Relaxed point defects in AlIrBr6 (C2)

Each is one defect in a periodic cell, named by the atoms that it adds and removes. Nearby atoms may have rearranged, and its site needn't be the most stable one. Unless it was free, the lattice is the bulk crystal's, which may come from another functional.

Al in place of one Br atom (Al7Br35Ir6, charge +2), loosely relaxed in r2SCAN+rVV10:
48
Lattice="0 -10.9536 0 -9.4944 -5.4768 -0.0131 4.0506 0 -12.2227" pbc="T T T"
Ir 0.717 -12.768 -12.183
Al -2.459 -10.979 -12.164
Ir -2.587 -7.297 -11.75
Br -4.78 -14.563 -10.808
Br -1.335 -12.701 -10.779
Br 1.911 -11.086 -10.779
Br 1.791 -7.186 -10.838
Br 1.649 -3.646 -10.783
Br -4.521 -11.126 -10.735
Br -1.437 -9.196 -10.638
Br -1.297 -5.484 -10.632
Al -3.724 -7.354 -9.638
Br -5.041 -8.905 -8.125
Br -4.798 -5.627 -8.12
Br -1.998 -7.411 -7.696
Br -5.252 -12.64 -7.605
Br 1.322 -9.169 -7.643
Br 1.067 -5.551 -7.585
Br 0.988 -1.664 -7.572
Br -2.144 -11.099 -7.492
Br -1.879 -3.64 -7.536
Ir -4.105 -7.319 -6.399
Ir -7.309 -12.783 -6.234
Al -0.879 -5.367 -6.087
Ir -1.003 -1.843 -6.064
Al -4.096 -11.183 -6.016
Al 1.901 -10.913 -6.042
Br -6.186 -7.147 -5.019
Br -6.339 -14.642 -4.882
Br -6.247 -11.001 -4.868
Br -3.026 -5.678 -4.87
Br -3.388 -9.131 -4.828
Br 0.109 -7.243 -4.837
Br -3.034 -12.8 -4.599
Br 0.004 -11.028 -4.601
Br -0.016 -3.626 -4.62
Br -1.222 -8.957 -1.559
Br -7.636 -12.61 -1.434
Br -1.301 -5.498 -1.419
Br -4.316 -3.604 -1.38
Br -4.449 -11.001 -1.349
Br -4.604 -7.118 -1.341
Br -1.246 -1.709 -1.313
Br -7.551 -9.044 -1.066
Br -7.667 -5.601 -1.089
Al -0.366 -10.682 -0.175
Ir -0.215 -7.238 -0.027
Al -3.386 -5.469 -0.02

Al in place of one Br atom (Al7Br35Ir6, charge -2), relaxed in r2SCAN+rVV10:
48
Lattice="0 -10.9536 0 -9.4944 -5.4768 -0.0131 4.0506 0 -12.2227" pbc="T T T"
Ir 0.832 -12.797 -12.201
Ir -5.423 -12.718 -12.186
Al -2.279 -10.95 -12.227
Al 3.959 -10.896 -12.08
Ir -2.318 -7.416 -12.135
Al -4.283 -7.456 -10.882
Br -1.247 -12.73 -10.818
Br 1.831 -11.017 -10.756
Br -4.339 -10.825 -10.805
Br -1.219 -9.205 -10.828
Br 2.002 -7.164 -10.818
Br -1.151 -5.652 -10.817
Br 1.75 -3.672 -10.767
Br -4.56 -14.574 -10.685
Br -5.418 -12.655 -7.555
Br -2.279 -11.025 -7.592
Br -5.258 -9.111 -7.559
Br 1.087 -9.122 -7.571
Br -2.259 -7.194 -7.571
Br -5.431 -5.545 -7.601
Br -2.069 -3.644 -7.577
Br 0.917 -1.71 -7.553
Br 0.908 -5.544 -7.548
Ir -1.123 -12.765 -6.139
Al -4.285 -10.935 -6.133
Al 2.032 -10.941 -6.141
Ir -4.291 -7.282 -6.135
Ir 2.03 -7.291 -6.131
Al -1.133 -5.446 -6.13
Br -6.529 -14.624 -4.701
Br -3.185 -12.684 -4.73
Br -6.343 -11.042 -4.712
Br -0.021 -11.036 -4.715
Br -3.365 -9.164 -4.677
Br -6.349 -7.183 -4.733
Br -0.033 -7.212 -4.735
Br -3.159 -5.539 -4.734
Br -0.2 -3.665 -4.67
Br -4.075 -7.151 -1.62
Br -7.193 -9.155 -1.476
Br -7.443 -12.678 -1.388
Br -4.282 -11.081 -1.444
Br -0.938 -9.186 -1.414
Br -1.042 -5.474 -1.424
Br -4.135 -3.659 -1.429
Br -7.465 -5.643 -1.304
Br -1.132 -1.775 -1.325
Al -3.167 -5.544 -0.112

Al in place of one Br atom (Al7Br35Ir6, charge -4, atomic moments summing to 1.8 μB), loosely relaxed in r2SCAN+rVV10:
48
Lattice="0 -10.9536 0 -9.4944 -5.4768 -0.0131 4.0506 0 -12.2227" pbc="T T T"
Ir -5.416 -12.822 -12.185
Ir 0.749 -12.763 -12.21
Al -2.404 -10.972 -12.222
Ir -2.333 -7.355 -12.152
Al 3.932 -10.9 -11.934
Br 1.978 -7.156 -10.88
Br 1.683 -3.66 -10.861
Br -1.316 -12.752 -10.816
Br -4.375 -11.089 -10.778
Br 1.726 -10.984 -10.761
Br -1.411 -9.199 -10.771
Br -1.137 -5.63 -10.849
Br -4.815 -7.277 -10.412
Br -4.721 -14.929 -10.06
Al -5.18 -5.784 -8.032
Br -2.049 -7.206 -7.694
Br 0.92 -5.353 -7.705
Br 0.934 -1.695 -7.654
Br -5.066 -9.212 -7.581
Br 1.136 -9.005 -7.617
Br -2.094 -3.627 -7.611
Br -5.282 -12.618 -7.487
Br -2.161 -11.032 -7.51
Ir -4.159 -7.201 -6.449
Al -7.23 -5.414 -6.399
Al -0.994 -5.465 -6.252
Ir -1.056 -1.835 -6.161
Ir -7.356 -12.725 -6.134
Al -4.164 -10.924 -5.977
Br -6.203 -7.273 -4.983
Br -3.096 -5.561 -4.937
Br 0.166 -11.064 -4.795
Br 0.038 -7.166 -4.761
Br -0.093 -3.648 -4.765
Br -6.318 -14.808 -4.689
Br -3.088 -12.777 -4.671
Br -6.249 -11.055 -4.648
Br -3.194 -9.305 -4.523
Br -1.299 -5.251 -1.685
Br -4.231 -7.149 -1.634
Br -7.486 -12.69 -1.424
Br -4.369 -11.015 -1.393
Br -7.384 -9.12 -1.377
Br -4.291 -3.584 -1.431
Br -0.932 -9.173 -1.268
Br -1.173 -1.67 -1.277
Br -7.579 -5.537 -1.115
Al -3.149 -5.523 -0.207

Al in place of one Br atom (Al7Br35Ir6, charge +3, atomic moments summing to 0.9 μB), loosely relaxed in r2SCAN+rVV10:
48
Lattice="0 -10.9536 0 -9.4944 -5.4768 -0.0131 4.0506 0 -12.2227" pbc="T T T"
Ir 0.721 -12.766 -12.197
Al -2.428 -11.038 -12.164
Ir -2.595 -7.334 -11.78
Br 1.789 -7.167 -10.852
Br -4.798 -14.556 -10.85
Br -1.317 -12.715 -10.764
Br -4.524 -11.148 -10.771
Br 1.919 -11.097 -10.781
Br 1.642 -3.645 -10.811
Br -1.475 -9.22 -10.636
Br -1.348 -5.49 -10.64
Al -3.63 -7.284 -9.551
Br -5.015 -8.858 -8.211
Br -4.739 -5.579 -8.141
Br -1.966 -7.443 -7.675
Br -5.252 -12.632 -7.586
Br 1.333 -9.168 -7.638
Br 1.077 -5.551 -7.572
Br 0.98 -1.648 -7.557
Br -2.167 -11.104 -7.471
Br -1.86 -3.644 -7.514
Ir -4.099 -7.306 -6.42
Ir -7.31 -12.791 -6.217
Al -0.852 -5.353 -6.055
Al -4.093 -11.225 -5.959
Al 1.883 -10.9 -6.019
Ir -1.006 -1.838 -6.045
Br -6.18 -7.144 -5.034
Br -6.335 -14.646 -4.863
Br -3.021 -5.69 -4.864
Br -6.25 -11.013 -4.843
Br -3.404 -9.122 -4.842
Br 0.105 -7.256 -4.829
Br -3.03 -12.834 -4.567
Br -0.005 -11.017 -4.585
Br -0.001 -3.611 -4.6
Br -1.232 -8.947 -1.586
Br -7.637 -12.603 -1.457
Br -4.456 -11.004 -1.366
Br -4.582 -7.106 -1.37
Br -1.295 -5.496 -1.433
Br -4.325 -3.605 -1.381
Br -1.272 -1.702 -1.355
Br -7.698 -5.631 -1.104
Br -7.602 -9.041 -1.001
Al -0.403 -10.678 -0.204
Ir -0.224 -7.223 -0.056
Al -3.406 -5.458 -0.021

Al in place of one Br atom (Al7Br35Ir6, charge +1, atomic moments summing to 0.9 μB), loosely relaxed in r2SCAN+rVV10:
48
Lattice="0 -10.9536 0 -9.4944 -5.4768 -0.0131 4.0506 0 -12.2227" pbc="T T T"
Ir 0.704 -12.73 -12.208
Al -2.478 -10.937 -12.171
Ir -2.597 -7.289 -11.712
Br -4.833 -14.468 -10.878
Br 1.778 -7.149 -10.898
Br -1.352 -12.675 -10.8
Br -4.55 -11.094 -10.78
Br 1.882 -11.053 -10.791
Br 1.625 -3.628 -10.827
Br -1.458 -9.189 -10.626
Br -1.293 -5.47 -10.646
Al -3.75 -7.26 -9.603
Br -4.81 -5.495 -8.394
Br -5.003 -8.863 -8.221
Br -1.964 -7.393 -7.674
Br 1.37 -9.2 -7.608
Br 0.984 -1.666 -7.579
Br -5.209 -12.613 -7.507
Br 1.107 -5.59 -7.543
Br -1.867 -3.673 -7.528
Br -2.16 -11.114 -7.426
Ir -4.09 -7.324 -6.402
Ir -7.284 -12.824 -6.172
Al -0.914 -5.455 -6.098
Ir -0.989 -1.888 -6.054
Al 1.934 -10.963 -6.006
Al -4.035 -11.233 -5.82
Br -6.181 -7.192 -5.026
Br -6.322 -14.688 -4.82
Br -6.248 -11.066 -4.767
Br 0.109 -7.307 -4.817
Br -3.003 -5.729 -4.835
Br 0.023 -3.689 -4.654
Br -2.998 -12.978 -4.562
Br 0.022 -11.074 -4.587
Br -3.331 -9.326 -4.622
Br -1.237 -8.926 -1.613
Br -7.641 -12.554 -1.475
Br -1.334 -5.425 -1.484
Br -4.468 -10.965 -1.36
Br -4.59 -7.076 -1.43
Br -4.35 -3.558 -1.401
Br -1.255 -1.676 -1.329
Br -7.583 -9.004 -1.055
Br -7.694 -5.592 -1.05
Al -0.405 -10.626 -0.192
Ir -0.235 -7.184 -0.098
Al -3.412 -5.455 -0.087

Al in place of one Br atom (Al7Br35Ir6, charge -1, atomic moments summing to 0.8 μB), loosely relaxed in r2SCAN+rVV10:
48
Lattice="0 -10.9536 0 -9.4944 -5.4768 -0.0131 4.0506 0 -12.2227" pbc="T T T"
Ir -5.43 -12.731 -12.19
Al -2.274 -10.97 -12.222
Ir 0.843 -1.846 -12.197
Al 3.94 -10.886 -12.098
Ir -2.303 -7.429 -12.137
Al -4.275 -7.43 -10.916
Br -1.236 -12.744 -10.813
Br 1.83 -11.011 -10.764
Br -4.332 -10.865 -10.795
Br -1.23 -9.215 -10.816
Br 1.999 -7.168 -10.817
Br -1.153 -5.655 -10.813
Br 1.758 -3.665 -10.771
Br -4.564 -14.591 -10.688
Br -5.415 -12.657 -7.563
Br -2.255 -11.039 -7.573
Br -5.248 -9.101 -7.568
Br 1.092 -9.109 -7.552
Br -2.265 -7.192 -7.582
Br -5.415 -5.551 -7.571
Br -2.057 -3.637 -7.577
Br 0.918 -1.71 -7.551
Br 0.92 -5.562 -7.543
Ir -7.461 -12.762 -6.144
Ir -1.127 -12.762 -6.137
Al -4.288 -10.941 -6.144
Al 2.022 -10.945 -6.129
Ir -4.298 -7.279 -6.14
Al -1.139 -5.452 -6.138
Br -6.542 -14.593 -4.716
Br -3.184 -12.674 -4.727
Br -6.359 -11.032 -4.735
Br -0.029 -11.038 -4.707
Br -3.373 -9.131 -4.712
Br -6.346 -7.176 -4.723
Br -0.032 -7.2 -4.733
Br -3.173 -5.54 -4.744
Br -0.211 -3.645 -4.689
Br -4.09 -7.147 -1.615
Br -7.187 -9.171 -1.468
Br -7.442 -12.694 -1.386
Br -4.273 -11.088 -1.431
Br -0.947 -9.163 -1.411
Br -1.039 -5.48 -1.41
Br -4.122 -3.652 -1.416
Br -7.475 -5.652 -1.294
Br -1.127 -1.765 -1.33
Al -3.172 -5.546 -0.101

Ir in place of one Br atom (Al6Br35Ir7, charge +2), loosely relaxed in r2SCAN+rVV10:
48
Lattice="0 -10.9536 0 -9.4944 -5.4768 -0.0131 4.0506 0 -12.2227" pbc="T T T"
Ir -2.204 -7.247 -12.185
Al 1.072 -5.502 -12.213
Ir 0.933 -1.843 -12.183
Ir -3.79 -15.291 -12.024
Al -2.153 -10.866 -11.902
Br 2.112 -7.331 -10.854
Br -4.237 -11.599 -10.819
Br 1.857 -10.908 -10.783
Br -1.013 -5.501 -10.838
Br 1.985 -3.634 -10.786
Br -1.059 -12.742 -10.713
Br -4.184 -6.473 -10.748
Br -1.48 -8.99 -10.515
Br -5.475 -12.627 -7.523
Br -2.297 -11.004 -7.495
Br -5.286 -9.068 -7.511
Br 1.028 -9.073 -7.536
Br -2.325 -7.16 -7.466
Br -5.463 -5.531 -7.49
Br 0.853 -5.528 -7.508
Br -2.147 -3.606 -7.493
Br 0.865 -1.703 -7.48
Ir -1.197 -12.736 -6.081
Al -4.376 -10.919 -6.094
Al 1.952 -10.888 -6.113
Ir -4.368 -7.255 -6.053
Ir 1.968 -7.256 -6.106
Al -1.195 -5.42 -6.073
Br -6.569 -14.565 -4.72
Br -3.249 -12.631 -4.671
Br -6.434 -11.022 -4.676
Br -0.089 -10.993 -4.692
Br -6.436 -7.179 -4.669
Br -0.066 -7.159 -4.686
Br -3.463 -9.093 -4.647
Br -3.251 -5.538 -4.635
Br -0.275 -3.596 -4.639
Br -1.245 -8.986 -1.895
Br -7.144 -5.72 -1.671
Br -7.363 -13.388 -1.368
Br -0.948 -5.623 -1.362
Br -3.897 -3.684 -1.442
Br -1.064 -1.624 -1.395
Br -4.409 -11.13 -1.321
Br -4.193 -7.33 -1.325
Br -7.338 -9.188 -1.145
Al -0.581 -10.516 -0.253
Ir 0.003 -7.628 -0.207

Ir in place of one Br atom (Al6Br35Ir7, charge -2), loosely relaxed in r2SCAN+rVV10:
48
Lattice="0 -10.9536 0 -9.4944 -5.4768 -0.0131 4.0506 0 -12.2227" pbc="T T T"
Ir 0.767 -1.892 -12.181
Al -2.411 -11.043 -12.146
Ir -2.415 -7.376 -12.12
Ir 3.964 -7.423 -12.064
Al 3.93 -0.054 -12.037
Br -1.284 -12.784 -10.764
Br 1.861 -7.256 -10.758
Br -1.241 -5.627 -10.795
Br 1.708 -3.737 -10.792
Br 1.838 -11.154 -10.708
Br -4.422 -11.146 -10.705
Br -1.456 -9.215 -10.735
Br -4.439 -7.204 -10.526
Br -4.768 -14.815 -10.273
Ir -5.107 -5.746 -8.343
Br -5.112 -9.116 -7.609
Br 1.155 -8.996 -7.606
Br -2.055 -7.144 -7.633
Br -1.965 -3.561 -7.616
Br 0.946 -1.599 -7.583
Br -5.306 -12.581 -7.518
Br -2.147 -10.951 -7.484
Br 1.041 -5.435 -7.536
Al -6.822 -5.369 -6.777
Ir -4.197 -7.149 -6.405
Ir -7.379 -12.696 -6.162
Al -1.046 -5.376 -6.187
Ir -1.056 -12.694 -6.1
Al -4.184 -10.829 -6.046
Br -6.258 -7.029 -4.996
Br -6.412 -14.578 -4.883
Br -3.153 -5.45 -4.916
Br -3.125 -12.641 -4.686
Br -6.295 -10.998 -4.69
Br 0.043 -7.133 -4.748
Br -0.119 -3.583 -4.701
Br -0.026 -11.005 -4.627
Br -3.342 -9.073 -4.612
Br -4.4 -11.111 -1.36
Br -4.383 -7.261 -1.44
Br -1.226 -5.63 -1.424
Br -4.214 -3.708 -1.418
Br -7.538 -12.816 -1.29
Br -7.419 -9.199 -1.309
Br -1.024 -9.234 -1.252
Br -1.189 -1.79 -1.295
Br -7.584 -5.609 -1.235
Al -3.25 -5.579 -0.044

Ir in place of one Br atom (Al6Br35Ir7, charge -4), loosely relaxed in r2SCAN+rVV10:
48
Lattice="0 -10.9536 0 -9.4944 -5.4768 -0.0131 4.0506 0 -12.2227" pbc="T T T"
Ir -5.392 -12.782 -12.15
Ir 0.803 -12.797 -12.153
Al -2.326 -10.992 -12.149
Ir -2.31 -7.358 -12.125
Al -5.5 -16.407 -11.959
Br 1.968 -7.143 -10.894
Br -1.138 -5.603 -10.823
Br 1.751 -3.74 -10.849
Br -1.249 -12.73 -10.743
Br -4.339 -11.06 -10.742
Br -1.325 -9.178 -10.726
Br 2.045 -11.297 -10.483
Br -4.327 -7.201 -10.527
Br -4.774 -14.898 -10.145
Ir -5.135 -5.745 -8.37
Br 1.108 -9.032 -7.654
Br -5.213 -9.141 -7.575
Br -2.155 -7.176 -7.621
Br 0.943 -5.464 -7.556
Br -2.047 -3.581 -7.62
Br 0.887 -1.644 -7.574
Br -5.381 -12.579 -7.548
Br -2.226 -10.956 -7.479
Al -6.822 -5.405 -6.821
Ir -4.303 -7.195 -6.361
Ir 2.037 -7.247 -6.173
Al -1.143 -5.417 -6.195
Ir -1.124 -12.712 -6.109
Al -4.262 -10.854 -6.032
Br -6.353 -7.061 -4.955
Br -6.488 -14.615 -4.904
Br -3.237 -5.487 -4.914
Br -0.03 -7.18 -4.762
Br -3.219 -12.711 -4.713
Br -6.37 -11.024 -4.691
Br -0.195 -3.618 -4.733
Br -0.13 -11.035 -4.599
Br -3.382 -9.186 -4.546
Br -1.351 -5.374 -1.755
Br -4.334 -7.236 -1.505
Br -4.323 -3.672 -1.491
Br -7.436 -12.7 -1.35
Br -4.293 -10.999 -1.298
Br -7.369 -9.152 -1.312
Br -0.917 -9.168 -1.202
Br -7.518 -5.575 -1.195
Br -1.138 -1.697 -1.243
Al -3.161 -5.48 -0.214

Ir in place of one Br atom (Al6Br35Ir7, charge +1, atomic moments summing to 0.9 μB), loosely relaxed in r2SCAN+rVV10:
48
Lattice="0 -10.9536 0 -9.4944 -5.4768 -0.0131 4.0506 0 -12.2227" pbc="T T T"
Al 1.063 -5.506 -12.199
Ir 0.922 -1.834 -12.182
Ir -2.185 -7.275 -12.126
Ir -3.845 -15.243 -12.044
Al -2.198 -10.898 -11.907
Br -4.264 -11.569 -10.771
Br 1.833 -10.894 -10.79
Br 2.086 -7.298 -10.792
Br -4.167 -6.433 -10.766
Br -0.991 -5.528 -10.802
Br 1.982 -3.612 -10.779
Br -1.088 -12.773 -10.733
Br -1.494 -9.061 -10.483
Br -5.266 -9.093 -7.562
Br -5.463 -12.653 -7.522
Br -2.29 -11.02 -7.506
Br 1.039 -9.086 -7.522
Br -2.285 -7.153 -7.503
Br -5.458 -5.539 -7.527
Br 0.879 -5.531 -7.497
Br -2.133 -3.612 -7.511
Br 0.859 -1.695 -7.522
Ir -1.185 -12.745 -6.093
Al -4.368 -10.926 -6.112
Al 1.975 -10.927 -6.114
Ir -4.347 -7.272 -6.118
Ir 1.985 -7.271 -6.097
Al -1.19 -5.429 -6.081
Br -6.566 -14.585 -4.71
Br -3.24 -12.634 -4.68
Br -6.417 -11.024 -4.68
Br -0.071 -11.014 -4.69
Br -3.443 -9.099 -4.69
Br -6.414 -7.211 -4.733
Br -0.055 -7.157 -4.682
Br -3.253 -5.559 -4.67
Br -0.273 -3.606 -4.645
Br -1.273 -8.927 -1.879
Br -7.03 -5.738 -1.667
Br -7.427 -13.323 -1.361
Br -0.986 -5.562 -1.357
Br -3.937 -3.676 -1.42
Br -1.077 -1.582 -1.389
Br -4.426 -11.124 -1.315
Br -4.175 -7.366 -1.273
Br -7.351 -9.184 -1.12
Al -0.59 -10.452 -0.25
Ir -0.034 -7.593 -0.134

Ir in place of one Br atom (Al6Br35Ir7, charge -1, atomic moments summing to 0.9 μB), loosely relaxed in r2SCAN+rVV10:
48
Lattice="0 -10.9536 0 -9.4944 -5.4768 -0.0131 4.0506 0 -12.2227" pbc="T T T"
Al -2.318 -11.026 -12.196
Ir -2.306 -7.365 -12.189
Al 0.855 -5.551 -12.222
Ir 0.856 -1.908 -12.197
Al 4.012 -0.08 -12.166
Ir 4.018 -7.385 -12.148
Br -1.201 -12.755 -10.79
Br -4.362 -11.119 -10.771
Br 1.951 -11.133 -10.76
Br -1.383 -9.199 -10.769
Br 1.949 -7.254 -10.772
Br -1.191 -5.624 -10.8
Br 1.788 -3.727 -10.772
Br -4.336 -7.234 -10.705
Br -4.627 -14.696 -10.633
Ir -5.296 -5.641 -7.928
Br -5.204 -9.097 -7.554
Br 1.088 -8.994 -7.585
Br -2.202 -7.122 -7.596
Br -2.066 -3.581 -7.578
Br 0.896 -1.66 -7.577
Br -5.384 -12.604 -7.497
Br -2.221 -10.973 -7.495
Br 0.953 -5.46 -7.521
Al -7.119 -5.41 -6.469
Ir -4.296 -7.171 -6.261
Al -1.134 -5.394 -6.152
Ir -7.459 -12.699 -6.131
Ir -1.11 -12.715 -6.115
Al -4.252 -10.845 -6.036
Br -6.517 -14.542 -4.759
Br -6.327 -7.11 -4.82
Br -3.213 -5.474 -4.808
Br -3.176 -12.656 -4.693
Br -6.361 -10.992 -4.679
Br 0.011 -11.005 -4.73
Br -0.035 -7.143 -4.725
Br -0.192 -3.594 -4.689
Br -3.356 -9.114 -4.597
Br -7.476 -12.776 -1.367
Br -4.305 -11.124 -1.38
Br -7.306 -9.186 -1.387
Br -0.956 -9.208 -1.357
Br -4.314 -7.248 -1.429
Br -1.125 -5.672 -1.398
Br -7.483 -5.628 -1.352
Br -4.101 -3.715 -1.438
Br -1.13 -1.793 -1.368

Ir in place of one Br atom (Al6Br35Ir7, charge -3, atomic moments summing to 0.9 μB), loosely relaxed in r2SCAN+rVV10:
48
Lattice="0 -10.9536 0 -9.4944 -5.4768 -0.0131 4.0506 0 -12.2227" pbc="T T T"
Ir 0.777 -12.8 -12.197
Al -2.371 -10.967 -12.209
Ir -2.362 -7.367 -12.166
Ir 4.024 -7.297 -12.16
Al -5.51 -5.48 -11.996
Br -1.293 -12.739 -10.804
Br -4.378 -11.045 -10.771
Br -1.387 -9.191 -10.781
Br 1.929 -7.174 -10.829
Br -1.188 -5.619 -10.841
Br 1.699 -3.693 -10.809
Br 1.814 -11.093 -10.723
Br -4.515 -7.194 -10.476
Br -4.719 -14.856 -10.26
Ir -4.941 -5.618 -8.209
Br -5.185 -9.129 -7.553
Br 1.123 -9.059 -7.6
Br -2.128 -7.193 -7.582
Br -2.016 -3.608 -7.606
Br 0.912 -1.641 -7.596
Br -5.368 -12.599 -7.529
Br -2.21 -10.977 -7.471
Br 0.973 -5.485 -7.527
Al -6.781 -5.436 -6.836
Ir -4.245 -7.221 -6.279
Ir -7.434 -12.744 -6.16
Al -1.107 -5.429 -6.157
Ir -1.099 -12.725 -6.102
Al -4.249 -10.858 -6.029
Br -6.47 -14.625 -4.878
Br -6.335 -7.052 -4.943
Br -3.18 -5.499 -4.846
Br -3.178 -12.721 -4.716
Br -6.354 -11.049 -4.682
Br -0.004 -7.191 -4.733
Br -0.164 -3.615 -4.707
Br -0.113 -11.047 -4.591
Br -3.399 -9.175 -4.544
Br -4.25 -7.169 -1.572
Br -1.221 -5.418 -1.542
Br -4.231 -3.626 -1.452
Br -7.485 -12.725 -1.376
Br -4.34 -11.051 -1.394
Br -7.358 -9.153 -1.394
Br -0.952 -9.173 -1.266
Br -1.16 -1.718 -1.274
Br -7.561 -5.58 -1.234
Al -3.204 -5.53 -0.139

Ir in place of one Br atom (Al6Br35Ir7, charge -5, atomic moments summing to 0.9 μB), loosely relaxed in r2SCAN+rVV10:
48
Lattice="0 -10.9536 0 -9.4944 -5.4768 -0.0131 4.0506 0 -12.2227" pbc="T T T"
Ir -5.38 -12.764 -12.162
Ir 0.805 -12.752 -12.158
Al -2.322 -10.984 -12.173
Ir -2.313 -7.343 -12.152
Al -5.497 -16.402 -11.941
Br 1.982 -7.116 -10.899
Br 1.749 -3.706 -10.871
Br -4.326 -11.035 -10.769
Br -1.311 -9.164 -10.758
Br -1.145 -5.599 -10.836
Br -1.249 -12.706 -10.748
Br -4.31 -7.245 -10.561
Br 2.107 -11.3 -10.412
Br -4.748 -14.905 -10.13
Ir -5.175 -5.76 -8.345
Br -2.18 -7.176 -7.666
Br 0.798 -5.342 -7.715
Br -5.21 -9.174 -7.607
Br 1.13 -9.041 -7.574
Br -2.149 -3.541 -7.603
Br -5.35 -12.593 -7.515
Br -2.215 -10.944 -7.452
Br 0.868 -1.61 -7.533
Al -6.788 -5.367 -6.708
Ir -4.313 -7.227 -6.388
Al -1.116 -5.419 -6.259
Ir -7.429 -12.721 -6.144
Ir -1.15 -12.728 -6.087
Al -4.285 -10.885 -6.026
Br -6.354 -7.225 -4.972
Br -3.231 -5.527 -4.942
Br -6.399 -14.822 -4.757
Br -0.051 -7.14 -4.784
Br -3.223 -12.715 -4.664
Br -6.359 -11.025 -4.671
Br -0.207 -3.628 -4.735
Br -0.112 -11.07 -4.571
Br -3.359 -9.203 -4.566
Br -1.37 -5.329 -1.777
Br -4.322 -7.237 -1.5
Br -4.353 -3.684 -1.503
Br -7.437 -12.677 -1.379
Br -4.296 -10.978 -1.32
Br -7.355 -9.139 -1.35
Br -0.905 -9.162 -1.189
Br -7.529 -5.561 -1.207
Br -1.143 -1.665 -1.247
Al -3.16 -5.445 -0.226
